Relaxed structures from a DFT study of H2 adsorbed on bare Si(100), with buckled dimers (p(2×2))

They can include metastable forms and reference structures, such as a clean host or a free molecule. Learned potentials proposed many of the starting structures, and made any amorphous part.

A slab (H18Si56), relaxed in r2SCAN+rVV10 with the first 32 atoms held:
74
Lattice="10.8715 0 0 0 10.8715 0 0 0 26" pbc="T T F"
H 0.814 0.797 5.007
H 6.227 0.815 5
H 1.92 1.904 5.007
H 7.338 1.927 5
H 3.515 3.532 5.007
H 8.969 3.509 5
H 4.622 4.638 5.007
H 10.08 4.62 5
H 6.25 6.233 5.007
H 0.791 6.251 5
H 7.356 7.339 5.007
H 1.903 7.362 5
H 3.533 8.945 5
H 8.951 8.968 5.007
H 4.644 10.056 5
H 10.057 10.074 5.007
Si 0 0 5.929
Si 5.436 0 5.929
Si 2.718 2.718 5.929
Si 8.154 2.718 5.929
Si 0 5.436 5.929
Si 5.436 5.436 5.929
Si 2.718 8.154 5.929
Si 8.154 8.154 5.929
Si 4.077 1.359 7.287
Si 9.513 1.359 7.287
Si 1.359 4.077 7.287
Si 6.795 4.077 7.287
Si 4.077 6.795 7.287
Si 9.513 6.795 7.287
Si 1.359 9.513 7.287
Si 6.795 9.513 7.287
Si 8.144 0.009 8.645
Si 5.483 2.67 8.642
Si 10.824 2.767 8.641
Si 2.709 5.444 8.645
Si 8.163 5.427 8.645
Si 0.048 8.106 8.642
Si 5.389 8.201 8.642
Si 2.727 10.863 8.645
Si 1.334 1.384 9.898
Si 4.101 4.052 9.901
Si 6.771 6.819 9.901
Si 9.535 9.488 9.899
Si 6.818 1.337 10.101
Si 9.491 4.1 10.101
Si 1.382 6.772 10.101
Si 4.056 9.535 10.1
Si 10.869 0 11.221
Si 2.717 2.717 11.227
Si 5.436 5.436 11.227
Si 8.155 8.153 11.227
Si 5.437 0 11.508
Si 8.155 2.718 11.508
Si 0.002 5.435 11.51
Si 2.72 8.154 11.507
Si 9.668 1.362 12.76
Si 4.078 1.51 12.76
Si 1.356 3.922 12.763
Si 6.645 4.077 12.761
Si 4.227 6.795 12.761
Si 9.518 6.947 12.763
Si 6.795 9.362 12.761
Si 1.209 9.517 12.751
Si 2.018 0.702 13.496
Si 3.416 4.734 13.493
Si 7.457 6.137 13.494
Si 8.856 10.174 13.491
Si 0.441 2.275 14.229
Si 4.99 3.163 14.216
Si 5.883 7.707 14.216
Si 10.433 8.605 14.213
H 3.228 10.305 16.042
H 2.518 10.098 16.133

A slab (H18Si56), relaxed in r2SCAN+rVV10 with the first 32 atoms held:
74
Lattice="10.8715 0 0 0 10.8715 0 0 0 26" pbc="T T F"
H 0.814 0.797 5.007
H 6.227 0.815 5
H 1.92 1.904 5.007
H 7.338 1.927 5
H 3.515 3.532 5.007
H 8.969 3.509 5
H 4.622 4.638 5.007
H 10.08 4.62 5
H 6.25 6.233 5.007
H 0.791 6.251 5
H 7.356 7.339 5.007
H 1.903 7.362 5
H 3.533 8.945 5
H 8.951 8.968 5.007
H 4.644 10.056 5
H 10.057 10.074 5.007
Si 0 0 5.929
Si 5.436 0 5.929
Si 2.718 2.718 5.929
Si 8.154 2.718 5.929
Si 0 5.436 5.929
Si 5.436 5.436 5.929
Si 2.718 8.154 5.929
Si 8.154 8.154 5.929
Si 4.077 1.359 7.287
Si 9.513 1.359 7.287
Si 1.359 4.077 7.287
Si 6.795 4.077 7.287
Si 4.077 6.795 7.287
Si 9.513 6.795 7.287
Si 1.359 9.513 7.287
Si 6.795 9.513 7.287
Si 8.145 0.009 8.645
Si 5.483 2.671 8.642
Si 10.824 2.766 8.642
Si 2.709 5.445 8.645
Si 8.163 5.427 8.644
Si 0.048 8.106 8.642
Si 5.388 8.202 8.642
Si 2.726 10.863 8.645
Si 1.334 1.383 9.901
Si 4.102 4.053 9.901
Si 6.77 6.819 9.899
Si 9.538 9.489 9.899
Si 6.817 1.337 10.1
Si 9.49 4.1 10.1
Si 1.382 6.773 10.101
Si 4.053 9.535 10.101
Si 0 -0.001 11.228
Si 2.718 2.719 11.226
Si 5.436 5.437 11.227
Si 8.153 8.154 11.223
Si 5.434 0.001 11.507
Si 8.153 2.719 11.508
Si 0.001 5.436 11.507
Si 2.718 8.154 11.511
Si 9.665 1.364 12.761
Si 4.075 1.51 12.761
Si 1.36 3.927 12.761
Si 6.642 4.073 12.761
Si 4.23 6.797 12.762
Si 9.512 6.945 12.756
Si 6.793 9.364 12.756
Si 1.206 9.51 12.764
Si 2.016 0.698 13.496
Si 3.419 4.739 13.496
Si 7.455 6.132 13.489
Si 8.85 10.177 13.488
Si 0.446 2.274 14.218
Si 4.989 3.163 14.218
Si 5.888 7.708 14.213
Si 10.417 8.601 14.213
H 2.322 8.042 15.765
H 3.068 8.025 15.773

A slab (H18Si56), relaxed in r2SCAN+rVV10 with the first 32 atoms held:
74
Lattice="10.8715 0 0 0 10.8715 0 0 0 26" pbc="T T F"
H 0.814 0.797 5.007
H 6.227 0.815 5
H 1.92 1.904 5.007
H 7.338 1.927 5
H 3.515 3.532 5.007
H 8.969 3.509 5
H 4.622 4.638 5.007
H 10.08 4.62 5
H 6.25 6.233 5.007
H 0.791 6.251 5
H 7.356 7.339 5.007
H 1.903 7.362 5
H 3.533 8.945 5
H 8.951 8.968 5.007
H 4.644 10.056 5
H 10.057 10.074 5.007
Si 0 0 5.929
Si 5.436 0 5.929
Si 2.718 2.718 5.929
Si 8.154 2.718 5.929
Si 0 5.436 5.929
Si 5.436 5.436 5.929
Si 2.718 8.154 5.929
Si 8.154 8.154 5.929
Si 4.077 1.359 7.287
Si 9.513 1.359 7.287
Si 1.359 4.077 7.287
Si 6.795 4.077 7.287
Si 4.077 6.795 7.287
Si 9.513 6.795 7.287
Si 1.359 9.513 7.287
Si 6.795 9.513 7.287
Si 8.145 0.009 8.645
Si 5.484 2.67 8.642
Si 10.824 2.766 8.641
Si 2.709 5.445 8.645
Si 8.163 5.427 8.645
Si 0.048 8.106 8.642
Si 5.389 8.201 8.642
Si 2.727 10.863 8.645
Si 1.334 1.384 9.898
Si 4.101 4.052 9.9
Si 6.771 6.819 9.9
Si 9.537 9.488 9.9
Si 6.818 1.337 10.101
Si 9.491 4.1 10.101
Si 1.382 6.772 10.101
Si 4.056 9.535 10.1
Si 0 0.001 11.224
Si 2.717 2.718 11.225
Si 5.436 5.436 11.226
Si 8.155 8.153 11.227
Si 5.436 0 11.507
Si 8.156 2.718 11.509
Si 0.001 5.435 11.509
Si 2.719 8.154 11.507
Si 9.668 1.362 12.761
Si 4.077 1.51 12.756
Si 1.357 3.922 12.763
Si 6.645 4.076 12.761
Si 4.228 6.795 12.76
Si 9.516 6.947 12.762
Si 6.795 9.363 12.76
Si 1.21 9.515 12.754
Si 2.019 0.701 13.495
Si 3.417 4.734 13.491
Si 7.456 6.136 13.494
Si 8.856 10.174 13.49
Si 0.443 2.275 14.23
Si 4.989 3.162 14.215
Si 5.882 7.708 14.215
Si 10.431 8.604 14.214
H 3.32 10.318 15.963
H 2.698 10.597 16.265

A slab (H18Si56), relaxed in r2SCAN+rVV10 with the first 32 atoms held:
74
Lattice="10.8715 0 0 0 10.8715 0 0 0 26" pbc="T T F"
H 0.814 0.797 5.007
H 6.227 0.815 5
H 1.92 1.904 5.007
H 7.338 1.927 5
H 3.515 3.532 5.007
H 8.969 3.509 5
H 4.622 4.638 5.007
H 10.08 4.62 5
H 6.25 6.233 5.007
H 0.791 6.251 5
H 7.356 7.339 5.007
H 1.903 7.362 5
H 3.533 8.945 5
H 8.951 8.968 5.007
H 4.644 10.056 5
H 10.057 10.074 5.007
Si 0 0 5.929
Si 5.436 0 5.929
Si 2.718 2.718 5.929
Si 8.154 2.718 5.929
Si 0 5.436 5.929
Si 5.436 5.436 5.929
Si 2.718 8.154 5.929
Si 8.154 8.154 5.929
Si 4.077 1.359 7.287
Si 9.513 1.359 7.287
Si 1.359 4.077 7.287
Si 6.795 4.077 7.287
Si 4.077 6.795 7.287
Si 9.513 6.795 7.287
Si 1.359 9.513 7.287
Si 6.795 9.513 7.287
Si 8.145 0.009 8.645
Si 5.484 2.671 8.642
Si 10.824 2.765 8.642
Si 2.709 5.445 8.645
Si 8.163 5.427 8.644
Si 0.049 8.106 8.642
Si 5.388 8.202 8.642
Si 2.727 10.863 8.645
Si 1.334 1.383 9.901
Si 4.102 4.053 9.9
Si 6.771 6.819 9.898
Si 9.538 9.489 9.9
Si 6.817 1.337 10.1
Si 9.491 4.099 10.1
Si 1.383 6.773 10.101
Si 4.053 9.535 10.101
Si 2.719 2.718 11.226
Si 5.437 5.436 11.226
Si 8.154 8.154 11.223
Si 0.001 10.87 11.229
Si 5.434 0.001 11.507
Si 8.154 2.718 11.507
Si 0.002 5.435 11.507
Si 2.718 8.153 11.511
Si 9.665 1.364 12.761
Si 4.076 1.509 12.76
Si 1.361 3.927 12.76
Si 6.642 4.072 12.76
Si 4.231 6.796 12.761
Si 9.513 6.944 12.756
Si 6.794 9.363 12.755
Si 1.207 9.509 12.765
Si 2.017 0.698 13.496
Si 3.42 4.738 13.495
Si 7.455 6.131 13.488
Si 8.851 10.177 13.488
Si 0.448 2.274 14.217
Si 4.989 3.162 14.218
Si 5.888 7.707 14.212
Si 10.417 8.601 14.213
H 2.302 7.911 15.764
H 3.048 7.892 15.778
